Relaxed structures: Fm-3m MnO(100) on Fddd Sc2S3(001)

4 cells of MnO(100) on 2 of Sc2S3(001), with [011] along [110]; the film is strained by +4.1% and −4.8% in the plane and +0.4% along its normal. The learned potential PET-MAD placed the film on the substrate, for up to three pairs of terminations. DFT then relaxed up to 6 Å on each side of the interface, with the rest of the substrate held and the rest of the film rigid, and the same atoms of each slab alone.

The interface (72 Mn, 72 O, 48 S and 32 Sc atoms), relaxed in r2SCAN+rVV10:
224
Lattice="6.3706 0 0 -2.1913 12.0362 0 0 0 53.76" pbc="T T F"
S 2.259 1.589 6.703
S -0.171 4.431 6.699
S 4.348 7.607 6.703
S 1.919 10.449 6.699
Sc 4.229 3.014 6.963
Sc -0.052 9.032 6.963
Sc 1.042 3.011 8.439
Sc 3.132 9.029 8.439
Sc 3.185 0.003 8.475
Sc -1.096 6.021 8.475
S 5.282 1.504 8.568
S 3.172 4.516 8.569
S 1.001 7.522 8.568
S -1.109 10.534 8.569
S 2.132 1.573 10.303
S -0.041 4.447 10.304
S 4.221 7.591 10.303
S 2.049 10.466 10.304
Sc 4.229 3.01 10.419
Sc -0.052 9.028 10.419
S 5.3 1.571 12.239
Sc 1.045 3.009 12.181
S 3.16 4.447 12.239
S 1.019 7.589 12.239
Sc 3.134 9.027 12.181
S -1.121 10.465 12.239
Sc 0 0 13.973
S 2.082 1.552 14.026
S 0.008 4.467 14.026
Sc 2.09 6.018 13.973
S 4.171 7.57 14.026
S 2.098 10.485 14.026
Sc 4.23 3.009 14.079
Sc -0.051 9.027 14.079
S 5.363 1.483 15.812
S 3.097 4.536 15.812
S 1.082 7.501 15.812
S -1.184 10.554 15.812
Sc 1.045 3.009 15.871
Sc 3.134 9.027 15.871
Sc 0 0 17.694
Sc 2.09 6.018 17.694
S 2.052 1.526 17.752
S 0.037 4.492 17.752
S 4.142 7.545 17.752
S 2.127 10.51 17.752
Sc 3.185 0 19.486
S 5.334 1.457 19.539
S 3.126 4.561 19.539
Sc -1.096 6.018 19.486
S 1.053 7.476 19.539
S -1.154 10.579 19.539
Sc 1.045 3.009 19.592
Sc 3.134 9.027 19.592
S 2.115 1.438 21.326
S -0.025 4.58 21.326
S 4.205 7.456 21.326
S 2.064 10.598 21.326
Sc 0 0 21.384
Sc 2.09 6.018 21.384
Sc 3.215 0.002 23.18
S 5.308 1.443 23.24
S 3.147 4.585 23.241
Sc 5.244 6.023 23.179
S 0.97 7.467 23.225
S -1.077 10.599 23.23
Sc 4.226 3.016 24.994
S 4.172 7.536 25.034
Sc -0.054 9.033 25.016
S 2.092 10.533 25.042
Sc 0.064 0.001 25.067
S 2.194 1.469 25.068
S -0.11 4.562 25.07
Sc 2.018 6.036 25.065
S 5.334 1.537 26.75
S 3.117 4.501 26.745
Sc 5.149 6.055 26.786
S 0.881 7.505 26.794
S -0.99 10.568 26.798
Sc 1.114 12.018 26.789
O 5.007 6.077 28.797
O 1.27 11.977 28.802
Mn 5.704 1.57 29.204
Mn 2.631 4.421 29.171
Mn 0.057 7.568 29.278
Mn -0.162 10.453 29.261
Mn -0.538 4.378 29.447
Mn 3.096 7.554 29.412
Mn 3.158 10.512 29.386
Mn 2.473 1.56 29.473
O 1.004 3.018 29.451
O 4.174 3.013 29.523
O 1.66 6.134 29.528
O 4.65 8.95 29.491
O 1.568 9.144 29.501
O -1.753 11.984 29.527
Mn 0.686 0.041 31.599
O 2.478 1.527 31.57
Mn 0.979 3.075 31.644
Mn 4.182 3.062 31.642
O -0.472 4.627 31.558
Mn 1.322 6.069 31.587
O -0.155 7.573 31.608
O 3.092 7.591 31.638
Mn -1.655 9.093 31.592
Mn 1.495 9.085 31.611
O 0.011 10.626 31.616
O 3.134 10.627 31.633
Mn 3.897 0.059 31.715
O 5.639 1.598 31.68
O 2.76 4.575 31.698
Mn 4.458 6.094 31.719
Mn 5.653 1.641 33.847
O 1 3.149 33.827
Mn 2.722 4.648 33.847
Mn -0.187 7.678 33.822
O 1.509 9.172 33.841
O 4.691 9.17 33.84
Mn 0.005 10.657 33.831
Mn 3.21 10.662 33.837
O 0.751 0.145 33.862
O 3.914 0.137 33.856
Mn 2.448 1.645 33.866
O 4.186 3.148 33.879
Mn -0.453 4.66 33.861
O 1.258 6.162 33.861
O 4.467 6.16 33.857
Mn 2.971 7.669 33.851
Mn 0.748 0.204 36.072
Mn 3.933 0.204 36.072
O 2.465 1.709 36.072
O 5.65 1.709 36.072
Mn 0.997 3.213 36.072
Mn 4.182 3.213 36.072
O -0.472 4.718 36.072
O 2.713 4.718 36.072
Mn 1.245 6.223 36.072
Mn 4.43 6.223 36.072
O -0.223 7.727 36.072
O 2.962 7.727 36.072
Mn 1.494 9.232 36.072
Mn 4.679 9.232 36.072
O 0.025 10.736 36.072
O 3.21 10.736 36.072
O 0.753 0.266 38.279
O 3.938 0.266 38.279
Mn 2.47 1.77 38.279
Mn 5.655 1.77 38.279
O 1.002 3.275 38.279
O 4.187 3.275 38.279
Mn -0.467 4.779 38.279
Mn 2.719 4.779 38.279
O 1.25 6.284 38.279
O 4.435 6.284 38.279
Mn -0.218 7.788 38.279
Mn 2.967 7.788 38.279
O -1.687 9.293 38.279
O 1.499 9.293 38.279
Mn 0.03 10.797 38.279
Mn 3.216 10.797 38.279
Mn 0.758 0.327 40.486
Mn 3.943 0.327 40.486
O 2.475 1.832 40.486
O 5.66 1.832 40.486
Mn 1.007 3.336 40.486
Mn 4.192 3.336 40.486
O -0.462 4.841 40.486
O 2.724 4.841 40.486
Mn 1.255 6.345 40.486
Mn 4.44 6.345 40.486
O -0.213 7.85 40.486
O 2.972 7.85 40.486
Mn -1.682 9.354 40.486
Mn 1.504 9.354 40.486
O 0.035 10.859 40.486
O 3.221 10.859 40.486
O 0.763 0.389 42.693
O 3.948 0.389 42.693
Mn 2.48 1.893 42.693
Mn 5.665 1.893 42.693
O 1.012 3.398 42.693
O 4.197 3.398 42.693
Mn -0.457 4.902 42.693
Mn 2.729 4.902 42.693
O 1.26 6.407 42.693
O 4.446 6.407 42.693
Mn -0.208 7.911 42.693
Mn 2.977 7.911 42.693
O -1.677 9.416 42.693
O 1.509 9.416 42.693
Mn 0.04 10.92 42.693
Mn 3.226 10.92 42.693
Mn 0.768 0.45 44.899
Mn 3.954 0.45 44.899
O 2.485 1.954 44.899
O 5.67 1.954 44.899
Mn 1.017 3.459 44.899
Mn 4.202 3.459 44.899
O -0.452 4.963 44.899
O 2.734 4.963 44.899
Mn 1.265 6.468 44.899
Mn 4.451 6.468 44.899
O -0.203 7.973 44.899
O 2.982 7.973 44.899
Mn -1.671 9.477 44.899
Mn 1.514 9.477 44.899
O 0.045 10.982 44.899
O 3.231 10.982 44.899
O 0.773 0.511 47.106
O 3.959 0.511 47.106
Mn 2.49 2.016 47.106
Mn 5.676 2.016 47.106
O 1.022 3.52 47.106
O 4.207 3.52 47.106
Mn -0.447 5.025 47.106
Mn 2.739 5.025 47.106
O 1.27 6.529 47.106
O 4.456 6.529 47.106
Mn -0.198 8.034 47.106
Mn 2.987 8.034 47.106
O -1.666 9.538 47.106
O 1.519 9.538 47.106
Mn 0.051 11.043 47.106
Mn 3.236 11.043 47.106

The strained slab of Fm-3m MnO(100) alone (72 Mn and 72 O atoms), relaxed in r2SCAN+rVV10:
144
Lattice="6.3706 0 0 -2.1913 12.0362 0 0 0 30.72" pbc="T T F"
O 0.765 0.022 6.534
O 3.951 0.022 6.534
Mn 2.466 1.503 6.539
Mn 5.652 1.503 6.539
O 1.014 3.031 6.534
O 4.199 3.031 6.534
Mn -0.471 4.513 6.539
Mn 2.715 4.513 6.539
O 1.262 6.041 6.534
O 4.448 6.041 6.534
Mn -0.222 7.521 6.539
Mn 2.963 7.521 6.539
O 1.511 9.05 6.534
O 4.696 9.05 6.534
Mn 0.026 10.531 6.539
Mn 3.212 10.531 6.539
Mn 0.76 0.074 8.718
Mn 3.945 0.074 8.718
O 2.477 1.577 8.723
O 5.662 1.577 8.723
Mn 1.008 3.083 8.718
Mn 4.194 3.083 8.718
O -0.46 4.586 8.723
O 2.725 4.586 8.723
Mn 1.257 6.092 8.718
Mn 4.442 6.092 8.718
O -0.212 7.595 8.723
O 2.974 7.595 8.723
Mn 1.505 9.101 8.718
Mn 4.691 9.101 8.718
O 0.037 10.604 8.723
O 3.222 10.604 8.723
O 0.764 0.135 10.94
O 3.949 0.135 10.94
Mn 2.481 1.64 10.939
Mn 5.666 1.64 10.939
O 1.012 3.144 10.94
O 4.198 3.144 10.94
Mn -0.456 4.649 10.939
Mn 2.73 4.649 10.939
O 1.261 6.153 10.94
O 4.446 6.153 10.94
Mn -0.207 7.658 10.939
Mn 2.978 7.658 10.939
O 1.51 9.162 10.94
O 4.695 9.162 10.94
Mn 0.041 10.667 10.939
Mn 3.227 10.667 10.939
Mn 0.768 0.197 13.153
Mn 3.954 0.197 13.153
O 2.485 1.702 13.153
O 5.67 1.702 13.153
Mn 1.017 3.206 13.153
Mn 4.202 3.206 13.153
O -0.452 4.711 13.153
O 2.734 4.711 13.153
Mn 1.265 6.215 13.153
Mn 4.451 6.215 13.153
O -0.203 7.72 13.153
O 2.982 7.72 13.153
Mn -1.671 9.224 13.153
Mn 1.514 9.224 13.153
O 0.045 10.729 13.153
O 3.231 10.729 13.153
O 0.773 0.259 15.36
O 3.959 0.259 15.36
Mn 2.49 1.763 15.36
Mn 5.676 1.763 15.36
O 1.022 3.268 15.36
O 4.207 3.268 15.36
Mn -0.446 4.772 15.36
Mn 2.739 4.772 15.36
O 1.27 6.277 15.36
O 4.456 6.277 15.36
Mn -0.198 7.781 15.36
Mn 2.987 7.781 15.36
O -1.666 9.286 15.36
O 1.519 9.286 15.36
Mn 0.051 10.79 15.36
Mn 3.236 10.79 15.36
Mn 0.778 0.32 17.567
Mn 3.964 0.32 17.567
O 2.495 1.824 17.567
O 5.681 1.824 17.567
Mn 1.027 3.329 17.567
Mn 4.212 3.329 17.567
O -0.441 4.833 17.567
O 2.744 4.833 17.567
Mn 1.275 6.338 17.567
Mn 4.461 6.338 17.567
O -0.193 7.843 17.567
O 2.992 7.843 17.567
Mn -1.661 9.347 17.567
Mn 1.524 9.347 17.567
O 0.056 10.851 17.567
O 3.241 10.851 17.567
O 0.783 0.381 19.774
O 3.969 0.381 19.774
Mn 2.5 1.886 19.774
Mn 5.686 1.886 19.774
O 1.032 3.39 19.774
O 4.217 3.39 19.774
Mn -0.436 4.895 19.774
Mn 2.749 4.895 19.774
O 1.281 6.399 19.774
O 4.466 6.399 19.774
Mn -0.188 7.904 19.774
Mn 2.997 7.904 19.774
O -1.656 9.408 19.774
O 1.529 9.408 19.774
Mn 0.061 10.913 19.774
Mn 3.246 10.913 19.774
Mn 0.789 0.443 21.981
Mn 3.974 0.443 21.981
O 2.506 1.947 21.981
O 5.691 1.947 21.981
Mn 1.037 3.452 21.981
Mn 4.222 3.452 21.981
O -0.431 4.956 21.981
O 2.754 4.956 21.981
Mn 1.286 6.461 21.981
Mn 4.471 6.461 21.981
O -0.183 7.965 21.981
O 3.003 7.965 21.981
Mn -1.651 9.47 21.981
Mn 1.534 9.47 21.981
O 0.066 10.974 21.981
O 3.251 10.974 21.981
O 0.794 0.504 24.187
O 3.979 0.504 24.187
Mn 2.51 2.009 24.187
Mn 5.696 2.009 24.187
O 1.042 3.513 24.187
O 4.227 3.513 24.187
Mn -0.426 5.018 24.187
Mn 2.759 5.018 24.187
O 1.291 6.522 24.187
O 4.476 6.522 24.187
Mn -0.178 8.027 24.187
Mn 3.007 8.027 24.187
O -1.646 9.531 24.187
O 1.539 9.531 24.187
Mn 0.071 11.036 24.187
Mn 3.256 11.036 24.187
